Relaxed surfaces of Zn8Li16Al16Se39 (P1)

Miller indices refer to the conventional cell with roughly a = 12.9 Å, b = 12.8 Å, c = 10.9 Å, alpha = 90.5°, beta = 90.3°, gamma = 90.9°. A slab's termination, or an adsorbate's site, needn't be the most stable one. Unless it was free, the lattice is the bulk crystal's, which may come from another functional.

A (011) slab (32 Al, 32 Li, 78 Se and 16 Zn atoms), relaxed in r2SCAN+rVV10 with the first 76 atoms held:
158
Lattice="12.9086 0 0 0.1367 16.9017 0 0 0 30.4179" pbc="T T F"
Li 2.587 5.746 11.357
Li 9.064 14.201 11.357
Se 9.915 16.655 11.352
Se 1.915 11.817 11.541
Al 1.266 9.51 11.644
Se 8.317 3.386 11.653
Al 7.788 1.069 11.84
Se 0.734 15.569 12.018
Se 7.169 7.048 12.112
Al 12.999 13.2 12.168
Al 6.46 4.768 12.256
Se 5.865 10.855 12.372
Se 12.324 2.38 12.458
Li 5.149 8.475 12.582
Se 10.955 6.305 12.75
Se 4.509 14.68 12.806
Li 10.367 3.878 12.982
Li 3.894 12.278 13.066
Se 3.095 1.416 13.256
Se 9.605 9.866 13.326
Zn 11.638 0.004 13.396
Al 2.695 15.998 13.423
Al 9.057 7.56 13.468
Se 1.967 5.109 13.712
Se 8.394 13.503 13.651
Al 7.709 11.251 13.802
Al 1.288 2.831 13.884
Se 0.727 8.936 13.871
Se 7.19 0.41 14.011
Li 12.937 6.616 14.229
Li 6.481 14.976 14.296
Se 12.402 12.755 14.402
Se 5.734 4.224 14.468
Li 5.174 1.766 14.632
Li 11.735 10.317 14.653
Se 4.49 7.871 14.928
Al 3.861 5.572 15.113
Zn 10.283 13.514 15.058
Se 9.769 3.303 15.305
Zn 2.563 9.347 15.413
Se 3.265 11.65 15.388
Zn 8.655 1.254 15.659
Se 1.98 15.538 15.662
Zn 12.599 16.779 15.726
Se 8.497 7.027 15.795
Li 7.723 4.606 15.965
Li 1.362 13.092 16.003
Se 0.535 2.267 16.108
Se 7.03 10.745 16.092
Zn 6.425 8.346 16.363
Se 12.166 5.981 16.595
Se 5.697 14.404 16.605
Al 11.568 3.625 16.775
Al 5.101 12.093 16.763
Se 4.518 1.202 16.984
Se 11.005 9.664 17.043
Al 3.878 15.861 17.144
Se 3.176 5.072 17.346
Al 10.351 7.408 17.345
Se 9.714 13.545 17.349
Li 2.571 2.649 17.555
Li 9.028 11.156 17.622
Se 1.852 8.805 17.747
Se 8.268 0.365 17.809
Zn 1.27 6.462 17.975
Li 7.716 14.889 18.008
Se 6.919 3.969 18.199
Se 0.488 12.41 18.283
Al 6.392 1.68 18.43
Se 12.299 16.182 18.352
Al 12.874 10.08 18.46
Se 5.904 7.75 18.658
Al 11.567 13.896 18.747
Zn 5.105 5.411 18.85
Se 10.96 3.124 19.008
Se 4.594 11.561 19.037
Se 3.403 4.573 6.898
Se 9.965 13.102 6.871
Se 2.13 8.381 7.267
Se 8.758 16.877 7.53
Se 0.69 12.132 7.6
Se 7.064 3.668 7.655
Li 1.538 6.055 7.802
Li 8.094 14.537 7.821
Zn 2.602 2.85 8.047
Zn 9.07 11.475 8.113
Se 5.756 7.266 8.202
Se 12.351 15.727 8.229
Zn 0.658 9.898 8.263
Al 5.262 4.967 8.433
Al 11.794 13.377 8.418
Zn 7.094 1.499 8.506
Se 4.633 10.943 8.616
Se 11.064 2.513 8.703
Se 9.948 6.436 8.758
Al 3.92 8.665 8.793
Se 3.446 14.948 8.766
Al 10.416 0.248 9.004
Li 9.082 4.135 9.117
Li 2.715 12.559 9.064
Li 7.857 7.468 9.517
Zn 1.473 15.92 9.51
Se 8.302 9.99 9.618
Se 1.829 1.54 9.724
Se 7.067 13.674 9.929
Se 0.547 5.245 10.045
Al 12.818 2.944 10.146
Al 6.409 11.405 10.071
Se 12.287 9.046 10.256
Se 5.931 0.571 10.445
Al 11.519 6.684 10.361
Zn 5.118 15.094 10.423
Se 11.128 12.902 10.725
Se 4.627 4.452 10.764
Li 4.007 2.048 10.979
Li 10.349 10.516 10.963
Se 3.164 8.185 11.084
Li 3.927 9.161 19.114
Li 10.304 0.722 19.156
Se 3.149 15.393 19.393
Se 9.653 6.899 19.581
Li 2.551 12.996 19.621
Li 8.88 4.429 19.68
Se 1.745 2.065 19.767
Se 8.334 10.541 19.929
Al 1.18 16.648 19.977
Al 7.738 8.223 20.066
Se 0.463 5.889 20.276
Al 12.878 3.459 20.43
Se 6.953 14.261 20.377
Al 6.459 11.877 20.48
Se 5.698 1.096 20.717
Se 12.348 9.442 20.762
Al 2.584 6.295 21.062
Li 10.443 11.017 21.068
Se 10.927 13.45 21.094
Al 9.057 14.823 21.064
Se 4.353 4.863 21.219
Li 3.615 2.461 21.292
Al 1.572 10.138 21.291
Li 4.848 15.671 21.279
Al 7.767 1.667 21.546
Se 9.489 0.081 21.748
Se 3.19 8.476 21.709
Li 6.588 5.408 22.156
Se 2 12.235 22.22
Se 0.813 16.319 22.229
Se 8.408 3.726 22.255
Zn 9.701 6.792 22.27
Li 0.217 14.049 22.256
Se 7.465 7.726 22.39
Li 11.779 0.906 22.658
Zn 10.824 4.816 22.694
Li 5.422 9.056 22.705
Se 12.533 3.25 22.765
Se 5.936 11.438 22.771
Al 4.185 12.981 22.927
Se 4.375 15.05 23.636

A (011) slab (32 Al, 32 Li, 78 Se and 16 Zn atoms), relaxed in r2SCAN+rVV10 with the first 76 atoms held:
158
Lattice="12.9086 0 0 0.1367 16.9017 0 0 0 30.4179" pbc="T T F"
Li 2.587 5.746 11.357
Li 9.064 14.201 11.357
Se 9.915 16.655 11.352
Se 1.915 11.817 11.541
Al 1.266 9.51 11.644
Se 8.317 3.386 11.653
Al 7.788 1.069 11.84
Se 0.734 15.569 12.018
Se 7.169 7.048 12.112
Al 12.999 13.2 12.168
Al 6.46 4.768 12.256
Se 5.865 10.855 12.372
Se 12.324 2.38 12.458
Li 5.149 8.475 12.582
Se 10.955 6.305 12.75
Se 4.509 14.68 12.806
Li 10.367 3.878 12.982
Li 3.894 12.278 13.066
Se 3.095 1.416 13.256
Se 9.605 9.866 13.326
Zn 11.638 0.004 13.396
Al 2.695 15.998 13.423
Al 9.057 7.56 13.468
Se 1.967 5.109 13.712
Se 8.394 13.503 13.651
Al 7.709 11.251 13.802
Al 1.288 2.831 13.884
Se 0.727 8.936 13.871
Se 7.19 0.41 14.011
Li 12.937 6.616 14.229
Li 6.481 14.976 14.296
Se 12.402 12.755 14.402
Se 5.734 4.224 14.468
Li 5.174 1.766 14.632
Li 11.735 10.317 14.653
Se 4.49 7.871 14.928
Al 3.861 5.572 15.113
Zn 10.283 13.514 15.058
Se 9.769 3.303 15.305
Zn 2.563 9.347 15.413
Se 3.265 11.65 15.388
Zn 8.655 1.254 15.659
Se 1.98 15.538 15.662
Zn 12.599 16.779 15.726
Se 8.497 7.027 15.795
Li 7.723 4.606 15.965
Li 1.362 13.092 16.003
Se 0.535 2.267 16.108
Se 7.03 10.745 16.092
Zn 6.425 8.346 16.363
Se 12.166 5.981 16.595
Se 5.697 14.404 16.605
Al 11.568 3.625 16.775
Al 5.101 12.093 16.763
Se 4.518 1.202 16.984
Se 11.005 9.664 17.043
Al 3.878 15.861 17.144
Se 3.176 5.072 17.346
Al 10.351 7.408 17.345
Se 9.714 13.545 17.349
Li 2.571 2.649 17.555
Li 9.028 11.156 17.622
Se 1.852 8.805 17.747
Se 8.268 0.365 17.809
Zn 1.27 6.462 17.975
Li 7.716 14.889 18.008
Se 6.919 3.969 18.199
Se 0.488 12.41 18.283
Al 6.392 1.68 18.43
Se 12.299 16.182 18.352
Al 12.874 10.08 18.46
Se 5.904 7.75 18.658
Al 11.567 13.896 18.747
Zn 5.105 5.411 18.85
Se 10.96 3.124 19.008
Se 4.594 11.561 19.037
Se 3.409 4.572 6.894
Se 9.973 13.102 6.869
Se 2.131 8.386 7.265
Se 8.759 16.879 7.531
Se 0.698 12.14 7.604
Se 7.072 3.676 7.66
Li 1.544 6.055 7.8
Li 8.096 14.536 7.815
Zn 2.603 2.854 8.049
Zn 9.071 11.482 8.117
Se 5.757 7.269 8.197
Se 12.354 15.732 8.229
Zn 0.66 9.903 8.265
Al 5.261 4.971 8.434
Al 11.796 13.384 8.422
Zn 7.096 1.502 8.507
Se 4.639 10.946 8.611
Se 11.068 2.514 8.701
Se 9.946 6.434 8.764
Al 3.922 8.67 8.793
Se 3.441 14.95 8.768
Al 10.418 0.249 9.01
Li 9.09 4.126 9.135
Li 2.723 12.551 9.08
Li 7.851 7.468 9.526
Zn 1.47 15.923 9.524
Se 8.304 9.99 9.616
Se 1.83 1.543 9.725
Se 7.067 13.675 9.922
Se 0.547 5.247 10.038
Al 6.411 11.404 10.075
Al 12.818 2.945 10.151
Se 12.287 9.048 10.251
Se 5.93 0.572 10.44
Al 11.522 6.686 10.369
Zn 5.117 15.092 10.428
Se 11.129 12.902 10.721
Se 4.627 4.452 10.759
Li 4.005 2.049 10.984
Li 10.347 10.516 10.969
Se 3.164 8.186 11.077
Li 3.919 9.156 19.148
Li 10.304 0.722 19.161
Se 3.146 15.386 19.387
Se 9.652 6.895 19.576
Li 8.878 4.43 19.684
Li 2.543 12.985 19.651
Se 1.746 2.065 19.765
Se 8.335 10.542 19.927
Al 1.183 16.649 19.977
Al 7.74 8.224 20.064
Se 0.47 5.889 20.273
Al 12.882 3.464 20.428
Se 6.957 14.261 20.372
Al 6.459 11.876 20.483
Se 5.7 1.095 20.714
Se 12.351 9.445 20.755
Al 2.587 6.299 21.084
Li 10.452 11.011 21.064
Se 10.929 13.452 21.091
Al 9.057 14.823 21.07
Se 4.353 4.855 21.209
Al 1.607 10.168 21.175
Li 3.612 2.455 21.299
Li 4.851 15.668 21.271
Al 7.765 1.671 21.55
Se 9.488 0.083 21.748
Se 3.171 8.471 21.743
Li 6.58 5.408 22.159
Se 1.995 12.227 22.246
Se 0.81 16.32 22.226
Se 8.408 3.73 22.253
Zn 9.698 6.801 22.276
Li 0.231 14.043 22.257
Se 7.461 7.727 22.387
Li 11.778 0.908 22.66
Zn 10.83 4.829 22.691
Li 5.412 9.059 22.696
Se 12.531 3.252 22.762
Se 5.928 11.443 22.768
Al 4.173 12.989 22.923
Se 4.395 15.059 23.626

A (010) slab (16 Al, 16 Li, 39 Se and 8 Zn atoms), relaxed in r2SCAN+rVV10 with the first 34 atoms held:
79
Lattice="10.9377 0 0 0.0455 12.9086 0 0 0 27.905" pbc="T T F"
Se 1.257 0.742 11.342
Se 6.965 0.657 11.352
Se 4.21 7.204 11.462
Se 9.734 7.353 11.546
Al 2.796 11.808 12.003
Li 0.167 5.329 12.096
Al 5.544 5.355 12.098
Li 8.436 11.693 12.145
Se 1.47 9.921 12.629
Se 9.72 3.336 12.682
Se 4.272 3.464 12.834
Se 7.02 9.794 12.833
Al 0.064 1.478 13.331
Li 5.563 1.329 13.361
Li 2.815 7.925 13.401
Al 8.344 7.954 13.398
Se 4.107 12.343 13.894
Se 6.948 6.029 13.979
Se 1.519 5.91 14.172
Se 9.717 12.561 14.152
Zn 5.536 10.501 14.592
Al 2.873 4.017 14.672
Li 8.367 4.026 14.668
Li 0.112 10.496 14.664
Se 1.502 2.124 15.153
Se 9.719 8.456 15.287
Se 6.946 2.054 15.418
Se 4.197 8.579 15.391
Li 2.817 0.137 15.884
Al 8.284 0.181 16.03
Al 0.139 6.624 15.992
Zn 5.586 6.639 15.97
Se 6.95 11.207 16.528
Se 4.287 4.572 16.597
Se 4.037 6.159 7.737
Se 7.253 12.49 7.895
Se 7.244 8.423 8.242
Li 5.111 4.002 8.514
Li 2.624 10.248 8.466
Se 4.048 1.845 8.629
Se 1.205 8.296 8.908
Al 7.939 10.495 8.95
Zn 5.363 7.384 9.238
Zn 8.813 0.846 9.407
Al 5.444 0.292 9.499
Al 2.485 6.349 9.481
Li 8.492 6.645 9.567
Se 1.227 4.446 10.038
Se 9.882 11.127 10.033
Zn 10.576 2.458 10.069
Se 4.185 11.205 10.095
Se 6.883 4.734 10.195
Li 2.929 2.653 10.745
Al 0.133 9.16 10.838
Zn 7.994 2.817 11.125
Li 4.933 9.549 11.759
Se 9.678 4.812 16.71
Se 1.458 11.118 16.655
Li 0.057 2.71 17.145
Al 5.75 2.775 17.349
Al 2.837 9.293 17.342
Li 8.259 9.165 17.49
Se 1.515 7.308 17.845
Se 9.632 0.755 17.871
Se 4.249 0.887 17.925
Se 6.684 7.222 17.984
Zn 5.167 11.485 18.113
Al 8.046 5.402 18.513
Li 3.399 5.747 18.618
Al 10.915 11.699 18.571
Se 1.853 3.518 19.011
Se 6.913 3.434 19.211
Se 4.116 9.767 19.22
Al 2.326 1.243 19.299
Se 9.532 10.065 19.378
Li 10.682 7.984 19.606
Zn 10.834 4.434 19.767
Se 1.308 12.546 20.426
Se 9.34 5.948 20.482

A (100) slab (16 Al, 16 Li, 39 Se and 8 Zn atoms), relaxed in r2SCAN+rVV10 with the first 28 atoms held:
79
Lattice="10.9377 0 0 -0.1144 12.7881 0 0 0 26.8416" pbc="T T F"
Al 2.75 2.681 11.457
Li 8.39 2.821 11.574
Zn 5.547 9.127 11.559
Al 0.077 9.198 11.559
Se 4.179 0.86 12.086
Se 6.904 7.197 12.12
Se 9.729 0.739 12.169
Se 1.435 7.353 12.218
Li 0.067 5.323 12.805
Zn 5.491 5.251 12.799
Li 2.73 11.719 12.886
Al 8.219 11.705 12.854
Se 1.425 3.281 13.352
Se 9.608 9.833 13.37
Se 6.975 3.483 13.482
Se 4.155 9.741 13.469
Al 0.117 1.437 14.081
Li 5.626 1.481 14.079
Al 2.79 7.893 14.124
Li 8.244 7.865 14.162
Se 4.152 6.024 14.732
Se 6.884 12.274 14.672
Se 1.346 12.413 14.837
Se 9.673 5.918 14.854
Al 8.298 4.022 15.33
Li 2.769 4.025 15.359
Zn 5.508 10.441 15.413
Li -0.067 10.44 15.462
Se 10.019 2.481 7.046
Se 7.506 10.521 7.193
Li 1.176 0.794 7.324
Se 0.924 10.548 7.292
Li 0.359 7.93 7.693
Se 1.394 5.672 7.923
Se 7.015 6.55 8.242
Al 6.394 8.845 8.29
Se 4.059 12.509 8.311
Zn 9.587 11.026 8.397
Zn 9.006 0.933 8.56
Al 0.054 3.948 8.673
Al 2.679 10.725 8.886
Li 5.876 4.192 9.122
Se 4.207 8.784 9.408
Se 7.038 1.908 9.588
Se 1.313 2.05 9.688
Se 9.739 8.607 9.703
Li 2.702 6.445 9.874
Zn 10.692 12.715 10.009
Al 5.525 0.194 10.181
Al 8.346 6.702 10.188
Se 9.634 4.76 10.645
Se 4.084 4.595 10.946
Se 1.407 11.09 10.967
Se 6.857 11.12 10.963
Se 9.725 2.171 15.972
Se 1.382 8.435 16.086
Se 4.277 2.11 16.18
Se 6.852 8.473 16.167
Zn 5.527 6.448 16.615
Al 2.927 0.221 16.677
Li 7.959 0.511 16.672
Al 0.082 6.535 16.709
Se 6.956 4.555 17.286
Se 4.087 11.075 17.293
Se 9.175 11.105 17.36
Al 8.713 8.859 17.458
Se 1.439 4.744 17.561
Li 3.132 8.87 17.758
Li 0.295 2.545 17.912
Al 5.633 2.634 18.117
Zn 0.139 12.013 18.176
Se 9.738 7.234 18.702
Se 1.808 0.711 18.797
Al 3.402 5.144 18.789
Se 4.569 7.141 18.831
Se 7.193 1.156 18.946
Li 5.482 12.201 18.927
Li 7.234 6.258 19.038
Se 4.277 3.394 19.943

A (101) slab (32 Al, 32 Li, 78 Se and 16 Zn atoms), relaxed in r2SCAN+rVV10 with the first 76 atoms held:
158
Lattice="12.7886 0 0 -0.0789 16.9486 0 0 0 30.5815" pbc="T T F"
Se 9.942 10.216 11.343
Se 3.633 1.699 11.376
Al 10.596 4.181 11.628
Al 4.143 12.591 11.576
Se 11.174 6.515 11.783
Se 4.71 14.964 11.769
Li 11.851 0.396 11.982
Li 5.42 8.907 12.009
Se 12.432 2.846 12.304
Se 6.027 11.327 12.328
Li 0.33 13.615 12.422
Li 6.65 5.189 12.472
Se 1.009 16.017 12.559
Se 7.438 7.562 12.685
Al 1.534 9.869 12.849
Al 8.098 1.364 13.022
Se 2.271 12.14 12.995
Se 8.676 3.722 13.056
Al 2.754 6.157 13.161
Se 3.366 8.456 13.385
Al 9.226 14.636 13.369
Se 9.965 0.004 13.725
Li 10.538 10.988 13.664
Li 4.12 2.49 13.751
Se 4.64 4.908 13.843
Se 11.142 13.405 13.939
Li 11.792 7.205 14.134
Li 5.359 15.573 14.159
Se 12.498 9.585 14.349
Se 6.173 1.05 14.366
Al 0.296 3.434 14.51
Se 0.92 5.721 14.645
Al 6.694 11.845 14.56
Zn 1.886 16.773 14.611
Se 7.332 14.144 14.731
Al 7.966 8.132 14.956
Se 8.55 10.449 15.127
Se 2.089 2.084 15.222
Zn 9.175 4.385 15.401
Li 2.781 12.795 15.359
Se 9.801 6.738 15.583
Se 3.352 15.213 15.605
Li 4.098 9.108 15.714
Se 11.173 2.991 15.992
Se 4.853 11.486 16.045
Zn 5.299 5.388 16.136
Zn 11.072 0.326 16.249
Zn 11.544 13.366 16.265
Se 6.084 7.724 16.374
Al 6.748 1.613 16.609
Al 0.255 10.112 16.642
Se 7.233 3.943 16.785
Se 0.831 12.405 16.846
Li 1.528 6.296 17.043
Li 7.789 14.857 17.074
Se 2.137 8.744 17.213
Se 8.644 0.295 17.299
Li 2.843 2.59 17.533
Li 9.2 11.079 17.478
Se 3.518 4.957 17.696
Se 9.739 13.517 17.775
Al 3.964 15.801 17.795
Zn 10.489 7.337 17.878
Se 4.85 1.107 17.978
Se 11.142 9.652 17.963
Zn 12.585 16.828 18.089
Al 11.729 3.624 18.293
Al 5.315 12.052 18.31
Se 12.31 5.87 18.459
Se 5.781 14.385 18.501
Zn 6.624 8.303 18.698
Se 0.75 2.187 18.925
Li 7.889 4.626 19.134
Se 7.234 10.723 19.058
Li 1.481 13.061 19.134
Se 1.955 15.578 19.149
Se 10.009 13.981 6.971
Li 3.886 3.456 7.104
Se 3.434 5.793 7.115
Zn 9.744 11.77 7.47
Se 11.502 10.15 7.601
Se 5.697 1.853 7.677
Li 4.613 16.56 7.746
Se 6.44 14.996 7.958
Se 1.048 2.531 8.196
Se 7.426 11.105 8.225
Zn 11.56 7.802 8.308
Zn 5.716 12.873 8.437
Li 8.206 1.707 8.573
Al 0.732 0.326 8.799
Li 7.776 5.125 8.758
Se 2.417 15.783 8.848
Zn 11.585 2.327 8.917
Se 8.763 7.434 8.925
Al 6.972 8.931 8.88
Li 1.558 13.396 8.866
Li 2.934 9.714 9.131
Al 4.098 5.934 9.254
Se 3.656 12.077 9.295
Zn 10.398 14.219 9.258
Se 9.846 3.772 9.359
Se 11.255 16.877 9.426
Se 4.895 8.277 9.625
Al 11.824 10.726 9.91
Al 5.507 2.239 9.978
Zn 0.196 6.91 9.964
Se 5.879 4.605 10.219
Se 12.321 13.011 10.163
Zn 6.708 15.431 10.285
Se 0.903 9.352 10.582
Li 1.669 3.202 10.681
Se 7.395 0.88 10.771
Se 2.186 5.69 10.815
Li 8.021 11.783 10.816
Se 8.684 14.21 11.052
Al 2.884 16.367 11.181
Al 9.307 7.926 11.271
Se 8.517 7.019 19.395
Al 2.766 9.28 19.417
Al 9.118 0.848 19.584
Se 9.827 3.11 19.628
Se 3.423 11.554 19.716
Al 4.023 5.496 19.934
Al 10.343 13.975 20.031
Se 4.602 7.869 20.058
Se 10.93 16.344 20.082
Li 5.179 16.837 20.275
Li 11.523 10.118 20.379
Se 6.055 4.325 20.635
Se 12.328 12.671 20.675
Li 0.178 6.241 20.904
Se 0.924 8.776 20.885
Li 6.761 14.782 21.066
Se 7.441 0.507 21.237
Al 1.51 2.876 21.223
Se 2.311 5.098 21.478
Al 7.84 11.172 21.485
Al 2.687 16.115 21.51
Se 3.528 1.484 21.608
Se 8.732 13.436 21.621
Al 8.686 7.539 21.824
Li 10.712 3.489 21.946
Al 5.9 2.314 21.959
Se 9.672 9.689 21.997
Li 4.215 12.483 22.15
Se 4.537 14.936 22.074
Li 11.98 0.339 22.205
Li 5.232 8.934 22.289
Zn 1.382 10.422 22.355
Al 0.709 13.56 22.488
Se 9.668 5.542 22.687
Se 12.731 2.542 22.847
Al 7.292 5.05 22.817
Se 6.053 11.104 22.912
Se 0.886 15.781 23.049
Se 6.728 7.292 23.181
Se 1.969 12.084 23.755
Se 6.621 3.13 24.004

A (01-1) slab (32 Al, 32 Li, 78 Se and 16 Zn atoms), relaxed in r2SCAN+rVV10 with the first 76 atoms held:
158
Lattice="12.9086 0 0 0.2137 16.7521 0 0 0 30.537" pbc="T T F"
Li 2.784 15.698 11.326
Li 9.067 7.264 11.392
Se 3.303 9.548 11.534
Se 9.769 1.27 11.623
Li 10.367 3.654 11.832
Li 3.932 11.939 11.794
Se 4.632 5.928 12.012
Se 11.174 14.335 12.021
Al 5.139 8.258 12.184
Al 11.782 16.619 12.17
Se 5.734 2.24 12.403
Se 12.441 10.693 12.473
Al 6.46 4.509 12.598
Al 13.037 12.969 12.566
Se 0.527 6.805 12.734
Se 7.133 15.266 12.731
Li 7.723 0.819 13.014
Li 1.4 9.163 13.054
Se 8.433 11.551 13.095
Se 1.967 3.123 13.161
Zn 10.322 10.162 13.324
Li 2.587 5.549 13.425
Li 9.103 13.925 13.43
Se 9.752 7.904 13.71
Se 3.39 16.279 13.687
Al 3.861 1.811 13.835
Se 4.548 12.567 14.127
Se 10.955 4.259 14.193
Al 11.606 6.577 14.273
Zn 5.319 14.847 14.256
Se 5.735 8.772 14.443
Se 12.166 0.41 14.469
Li 12.937 2.846 14.73
Li 6.519 11.142 14.651
Se 7.169 5.004 14.829
Se 0.773 13.485 14.883
Li 7.755 7.461 15.14
Zn 1.484 15.873 15.158
Se 8.497 1.363 15.379
Se 2.019 9.879 15.417
Al 9.057 3.744 15.545
Al 2.734 12.163 15.524
Se 3.158 6.223 15.778
Se 9.953 14.311 15.853
Al 3.917 8.465 15.966
Al 10.564 16.642 15.996
Se 4.49 2.35 16.078
Li 5.149 4.761 16.311
Zn 11.813 12.33 16.417
Se 12.337 7.322 16.471
Se 6.118 15.398 16.537
Zn 12.637 10.009 16.653
Zn 6.425 1.006 16.77
Se 7.365 11.785 16.914
Se 0.727 3.56 16.967
Al 1.266 5.849 17.189
Al 7.963 14.033 17.229
Se 2.066 16.462 17.438
Se 8.443 8.026 17.458
Zn 2.563 2.1 17.612
Se 9.605 4.242 17.801
Se 3.27 12.688 17.791
Li 10.411 6.648 18.019
Zn 8.83 10.289 18.003
Li 4.094 15.06 18.016
Se 11.005 0.539 18.177
Se 4.693 8.971 18.158
Li 5.349 11.382 18.349
Li 11.735 3.001 18.452
Se 5.865 5.337 18.63
Se 12.5 13.625 18.619
Al 13.088 15.955 18.808
Al 6.567 7.617 18.854
Se 7.03 1.645 19.098
Se 0.711 10.002 19.073
Al 7.709 3.987 19.242
Se 10.504 8.612 6.373
Se 1.733 0.08 6.881
Se 3.058 13.209 7.288
Se 9.954 4.565 7.368
Se 4.37 9.341 7.53
Al 1.3 2.29 7.748
Al 10.501 6.791 7.728
Se 6.182 5.791 7.89
Zn 12.088 3.53 8.026
Se 12.174 14.109 8.039
Al 3.428 15.352 8.065
Li 4.898 11.625 8.153
Se 7.23 2.157 8.389
Al 11.168 9.664 8.39
Zn 5.953 8.03 8.621
Se 0.537 10.477 8.553
Zn 0.367 16.06 8.623
Al 1.131 12.815 8.692
Se 1.794 6.716 8.816
Al 7.766 4.375 8.886
Se 8.324 15.2 8.908
Zn 2.753 8.912 9.239
Se 9.622 11.314 9.224
Se 2.999 2.958 9.265
Li 4.002 5.484 9.421
Li 10.232 13.879 9.627
Zn 8.506 0.649 9.688
Se 4.741 16.07 9.805
Li 5.248 1.79 9.894
Se 11.052 7.645 9.876
Li 11.853 11.592 10.298
Se 5.994 12.376 10.251
Se 12.341 4.091 10.429
Al 0.215 6.392 10.448
Al 6.691 14.651 10.491
Se 0.552 0.406 10.743
Se 7.088 8.683 10.732
Al 1.349 2.739 10.949
Al 7.838 10.99 10.875
Se 1.887 13.314 10.961
Se 8.346 4.887 11.141
Al 1.429 12.275 19.241
Se 1.892 6.246 19.445
Se 8.476 14.531 19.493
Li 2.733 8.549 19.726
Li 8.959 0.165 19.796
Se 3.329 2.466 19.854
Se 9.928 10.935 19.989
Se 4.842 15.591 20.244
Se 11.173 7.256 20.289
Li 3.908 4.859 20.376
Li 10.5 13.312 20.433
Al 11.743 9.55 20.616
Al 5.143 1.159 20.664
Se 5.942 11.865 20.668
Se 12.375 3.559 20.785
Al 0.085 5.862 21.023
Se 7.127 8.245 21.086
Al 6.625 14.222 21.093
Se 0.761 16.531 21.069
Li 1.432 2.209 21.372
Se 8.374 4.39 21.481
Li 9.082 6.753 21.514
Li 7.945 10.627 21.536
Al 3.913 11.272 21.548
Se 2.168 12.83 21.475
Zn 10.26 2.959 21.563
Li 2.922 15.264 21.703
Zn 5.21 7.301 22.087
Al 11.615 15.925 22.109
Se 9.697 0.742 22.208
Se 3.418 9.128 22.225
Li 6.224 3.77 22.764
Se 4.369 5.344 22.773
Zn 1.092 8.427 22.83
Li 13.005 12.298 22.808
Se 11.166 13.86 22.816
Se 5.528 1.447 22.894
Se 12.244 9.986 22.862
Se 0.805 6.168 23.204
Se 7.263 14.175 23.245
Li 7.575 16.589 23.236
